Relaxed point defects in Mg2SnGeP4 (I-4)

Each is one defect in a periodic cell, named by the atoms that it adds and removes. Nearby atoms may have rearranged, and its site needn't be the most stable one. Unless it was free, the lattice is the bulk crystal's, which may come from another functional.

Cr in place of one Ge atom (CrGe5Mg12P24Sn6, charge +1, atomic moments summing to 1.2 μB), loosely relaxed in r2SCAN:
48
Lattice="2.9134 -8.7402 -5.5407 2.9134 8.7402 -5.5407 8.7402 -2.9134 5.5407" pbc="T T T"
Mg 5.799 -2.92 -8.332
Mg 5.814 2.907 -8.297
P 4.268 -4.463 -7.015
P 7.375 -1.374 -7.038
P 4.273 1.349 -6.968
Mg 8.747 -2.931 -5.604
Sn 5.81 -0.066 -5.56
Sn 5.796 -5.803 -5.54
Sn 11.642 0.01 -5.529
Mg 2.926 2.91 -5.485
Mg 8.731 2.905 -5.478
P 4.456 -7.357 -4.094
P 7.21 -4.288 -4.118
P 13.015 -4.268 -4.101
P 4.473 -1.589 -4.077
P 10.285 -1.572 -4.114
P 7.09 1.514 -4.038
P 4.587 4.279 -4.042
Ge 5.822 -8.714 -2.778
Mg 8.725 -5.836 -2.763
Ge 5.854 -2.947 -2.768
Ge 11.64 -2.922 -2.762
Mg 2.929 -0.032 -2.779
Mg 8.783 -0.02 -2.759
Cr 5.832 2.893 -2.798
P 7.208 -1.567 -1.458
P 4.478 1.658 -1.514
P 7.184 4.17 -1.544
P 10.271 -10.078 -1.44
P 7.174 -7.37 -1.422
P 4.466 -4.292 -1.438
P 10.273 -4.28 -1.445
P 1.374 -1.548 -1.437
P 10.312 1.551 -1.438
Mg 5.833 0.012 -0.058
Mg 11.651 -11.637 -0.008
Mg 11.64 -5.838 -0.002
Sn 2.953 -2.877 -0.016
Sn 8.744 -2.918 0.015
Sn 8.758 2.903 0.005
P 4.29 -1.321 1.442
P 7.364 1.375 1.431
P 10.101 -7.202 1.462
P 7.38 -4.45 1.482
P 10.101 -1.377 1.476
Ge 8.758 -5.826 2.775
Mg 5.829 -2.869 2.759
Ge 8.72 -0.004 2.759

Ga in place of one Sn atom (GaGe6Mg12P24Sn5, charge +1), relaxed in r2SCAN:
48
Lattice="2.9134 -8.7402 -5.5407 2.9134 8.7402 -5.5407 8.7402 -2.9134 5.5407" pbc="T T T"
Mg 5.849 -2.957 -8.421
Ge 8.712 -0.023 -8.343
P 7.334 -1.386 -7.08
P 4.273 1.325 -7.075
P 4.324 -4.405 -6.957
Ga 5.794 -0.042 -6.044
Mg 8.727 -2.959 -5.674
Sn 5.835 5.819 -5.518
Sn 5.782 -5.741 -5.415
P 13.002 -4.32 -4.164
P 10.287 -1.591 -4.208
P 4.472 4.18 -4.17
P 4.435 -7.356 -4.063
P 7.22 -4.195 -4.048
P 5.025 -0.881 -3.875
P 6.54 0.8 -3.91
Ge 11.658 -2.919 -2.862
Mg 2.894 -5.805 -2.778
Mg 8.754 -0.116 -2.83
Ge 11.646 2.882 -2.759
Mg 8.735 -5.8 -2.74
Ge 5.993 -2.757 -2.686
Ge 5.669 2.755 -2.743
Mg 8.721 5.818 -2.747
Mg 2.904 0.067 -2.646
P 7.162 4.139 -1.567
P 10.294 -10.082 -1.456
P 7.179 -7.413 -1.461
P 4.461 -4.152 -1.541
P 10.243 1.493 -1.52
P 10.292 -4.217 -1.45
P 1.371 -1.583 -1.445
P 7.318 -1.508 -1.277
P 4.368 1.577 -1.25
Mg 5.987 -5.647 -0.213
Mg 11.606 -5.791 -0.08
Mg 11.633 -0.069 -0.076
Sn 8.762 -8.73 -0.012
Sn 8.717 2.867 -0.047
Sn 8.819 -2.907 0.114
Mg 5.843 0.021 0.086
P 10.123 -7.154 1.435
P 7.386 -4.457 1.492
P 4.278 -1.382 1.465
P 10.155 -1.332 1.533
P 7.391 1.401 1.504
Ge 8.758 0.04 2.812
Mg 8.743 -2.905 5.527

Ga in place of one Sn atom (GaGe6Mg12P24Sn5, atomic moments summing to 0.5 μB), loosely relaxed in r2SCAN:
48
Lattice="2.9134 -8.7402 -5.5407 2.9134 8.7402 -5.5407 8.7402 -2.9134 5.5407" pbc="T T T"
Mg 5.835 0.012 -11.052
Mg 5.831 2.848 -8.216
Mg 5.864 -2.71 -8.043
P 4.272 -4.429 -6.978
P 4.254 1.335 -6.897
P 7.559 -0.996 -6.691
Mg 8.734 2.761 -5.666
Sn 5.785 -5.795 -5.524
Mg 8.749 -2.878 -5.496
Sn 5.793 5.849 -5.515
Ga 5.33 -0.04 -5.411
P 7.485 0.56 -5.067
P 4.487 -7.365 -4.061
P 7.137 -4.228 -4.103
P 4.317 -1.586 -4.066
P 10.366 -1.588 -4.103
P 13.074 -4.264 -4.01
P 4.393 4.416 -3.978
Mg 8.799 -5.731 -2.871
Mg 8.713 -0.12 -2.906
Ge 5.951 -8.67 -2.792
Ge 5.753 -2.895 -2.764
Ge 11.628 2.877 -2.795
Ge 11.671 -2.897 -2.724
Mg 2.843 0.012 -2.737
Ge 5.785 3.033 -2.687
P 7.387 -7.333 -1.55
P 10.322 -10.098 -1.458
P 7.14 -1.527 -1.467
P 10.201 1.521 -1.528
P 4.43 -4.28 -1.395
P 10.253 -4.239 -1.443
P 1.309 -1.577 -1.435
P 4.419 1.59 -1.441
P 7.239 4.328 -1.373
Sn 8.776 -8.753 -0.01
Mg 11.552 -5.86 0.005
Sn 8.67 -2.91 -0.007
Mg 5.814 0.051 -0.009
Mg 11.611 0.063 0.027
Sn 8.81 2.93 0.032
P 7.316 -4.538 1.406
P 4.305 -1.366 1.434
P 10.063 -1.37 1.439
P 7.404 1.398 1.426
P 10.112 -7.26 1.501
Mg 5.854 -2.914 2.761
Ge 8.746 0.027 2.758

Ga in place of one Sn atom (GaGe12Mg24P48Sn11, charge -1), relaxed in r2SCAN:
96
Lattice="-8.7402 -8.7402 -5.5407 8.7402 -8.7402 -5.5407 5.8268 -5.8268 11.0814" pbc="T T T"
P 1.546 -16.104 -9.616
Mg -0.032 -14.61 -8.252
P -4.275 -13.014 -6.979
P 1.547 -13.017 -6.987
P 1.476 -18.754 -6.898
Mg -2.873 -14.596 -5.563
Mg 2.879 -14.605 -5.518
Sn -5.824 -11.654 -5.527
Sn -0.005 -11.657 -5.543
Sn 5.827 -11.652 -5.53
Mg -2.923 -8.744 -5.524
Mg 8.74 -8.743 -5.524
P 1.275 -16.001 -4.18
P 4.46 -19.026 -4.096
P -1.36 -13.192 -4.087
P 4.461 -13.21 -4.099
P -4.487 -10.1 -4.069
P 1.36 -10.103 -4.099
P 7.184 -10.114 -4.078
P -1.355 -7.359 -4.097
P 4.488 -7.375 -4.077
Mg 2.864 -17.453 -2.829
Ge 0.021 -14.603 -2.815
Ge 5.826 -14.564 -2.765
Mg -2.919 -11.653 -2.772
Mg 2.915 -11.656 -2.773
Ge 0.001 -8.734 -2.773
Mg -2.918 -5.822 -2.771
Mg 2.924 -5.826 -2.772
Mg 8.764 -11.604 -2.71
Ge -5.872 -8.756 -2.722
Ge 5.866 -8.719 -2.725
P -1.373 -15.929 -1.467
P 4.447 -15.94 -1.468
P 1.364 -13.22 -1.47
P -1.367 -10.095 -1.452
P 4.457 -10.103 -1.455
P -4.457 -7.375 -1.456
P 4.464 -21.753 -1.443
P 7.19 -13.2 -1.446
P 7.259 -7.461 -1.362
P 1.369 -7.375 -1.448
P -1.368 -4.27 -1.449
Mg 0.003 -17.477 -0.017
Mg 5.816 -17.485 0.001
Sn -2.91 -14.568 -0.017
Sn 2.916 -14.565 -0.018
Sn 8.74 -14.557 -0.001
Mg 0.004 -11.664 -0.013
Mg 5.86 -11.613 0.026
Mg 11.614 -11.621 -0.024
Sn -2.923 -8.738 -0.004
Sn 2.923 -8.74 -0.004
Ga 8.737 -8.735 0
Mg 0.002 -5.818 0.01
P 1.557 -16.108 1.443
P 7.379 -16.11 1.445
P -1.556 -13.024 1.446
P 4.275 -13.018 1.437
P 1.552 -10.285 1.442
P 7.465 -10.217 1.361
P -1.559 -7.197 1.448
P 4.276 -7.19 1.444
P 4.278 -18.86 1.466
P 10.1 -13.023 1.453
P 1.542 -4.441 1.47
Ge 8.724 -11.61 2.728
Mg 5.874 -8.765 2.708
Ge 2.913 -17.479 2.772
Ge 8.736 -17.477 2.775
Mg 0.002 -14.566 2.769
Mg 5.83 -14.557 2.771
Mg 11.655 -14.56 2.77
Ge 2.916 -11.653 2.765
Ge -2.917 -11.65 2.767
Mg -0.001 -8.74 2.768
Ge 2.914 -5.824 2.767
P 4.279 -16.111 4.093
P 10.111 -16.118 4.092
P 1.549 -13.011 4.095
P 7.387 -12.998 4.076
P -1.544 -10.295 4.092
P 4.294 -10.283 4.069
P 10.116 -10.29 4.08
P 1.544 -7.184 4.091
P 4.269 -4.46 4.096
Mg 8.751 -14.549 5.542
Sn 5.834 -11.649 5.523
Sn 11.649 -11.648 5.542
Mg 2.922 -8.741 5.533
Sn -0.007 -11.661 5.55
P 1.356 -10.102 6.985
P 7.191 -10.108 6.986
P 4.472 -7.366 6.988
Ge 5.83 -8.738 8.311
P 7.199 -7.38 9.635
